Computed properties of ZnMnO2F2 (Cmmm)

This crystal was modelled from CuMnO2F2 (Cmmm; itself a constructed crystal) by replacing Cu by Cr, then replacing Cr by Zn.

Our DFT code relaxed the cell in r2SCAN+rVV10, with our DFT code's soft PAW datasets, plane waves to 500 eV, Gaussian smearing of 0.1 eV. That geometry also served for the hybrid HSE06 (our DFT code). A copy was also relaxed with rVV10 (our DFT code).

Computing times, on virtual CPUs of a shared AMD EPYC server
Method | k-points | One run
r2SCAN+rVV10 (our DFT code) | 8×8×12 | 90 s on 1 CPU
r2SCAN+rVV10 (VASP) | 8×8×12 | not given
rVV10 (our DFT code) | 8×8×12 | 44 s on 1 CPU
MS-PBEl (VASP) | 8×8×12 | not given
r2SCAN (our DFT code) | 8×8×12 | 44 s on 1 CPU
HSE06 (our DFT code) | 7×7×10 | 76 s on 6 CPUs
PBEsol+DMFT (w2dynamics) | 16×10×10 | not given
One run is the wall time to compute the 6-atom cell from scratch, at fixed geometry with those k-points, plus any analysis of its bands, orbitals and charges, which differs between methods. DMFT's k-points and times are for primitive cells, which can have fewer atoms, and one run covers its bands and all the iterations of its loop.

The formation energy's elemental references include antiferromagnetic fcc Mn. HSE06 tends to make a metal's bands too wide and its moments too large, so a GGA is often nearer to measurement. Bulk ZnMnO2F2 was computed with parallel spins. At its relaxed geometry under rVV10, the lower of two antiparallel starts ends about 40 meV per magnetic atom higher, and no other order was tried.

The crystal is orthorhombic (Cmmm). Its primitive cell in JSON:
{"lattice_angstrom": [[3.0417, -3.5416, 0.0], [3.0417, 3.5416, 0.0], [0.0, 0.0, 3.0256]], "species": ["O", "O", "F", "F", "Mn", "Zn"], "fractional": [[0.2051, 0.2051, 0.5], [0.7949, 0.7949, 0.5], [0.6742, 0.3258, 0.0], [0.3258, 0.6742, 0.0], [0.5, 0.5, 0.5], [0.0, 0.0, 0.0]]}

At 0 K, rVV10 finds no imaginary vibration at the zone centre.

Method | Formation energy (eV/atom) | Spin moment per atom (μB) | Volume per atom (Å³) | Bulk modulus (GPa)
r2SCAN+rVV10 | −2.061 | 0.50 | 10.86 | n/a
HSE06 | n/a | 0.50 | n/a | n/a
rVV10 | −1.900 | 0.50 | 11.43 | 106

It has no band gap in r2SCAN+rVV10, and the states at the Fermi level are mainly O p and Mn d. It has none in HSE06 either. Dynamical mean-field theory (PBEsol+DMFT in w2dynamics; U = 6.8 eV and J = 0.76 eV on Mn d; a static U of 12 eV on F p and 8 eV on O p) describes the paramagnet at 600 K. Such results depend on U and J, and a gap is typically 0.6 eV off. The paramagnet is an insulator, whose states are 11% Mn d just below the gap and 88% just above. It has a gap of about 0.8 eV and unscreened d moments of up to 2.9 μB.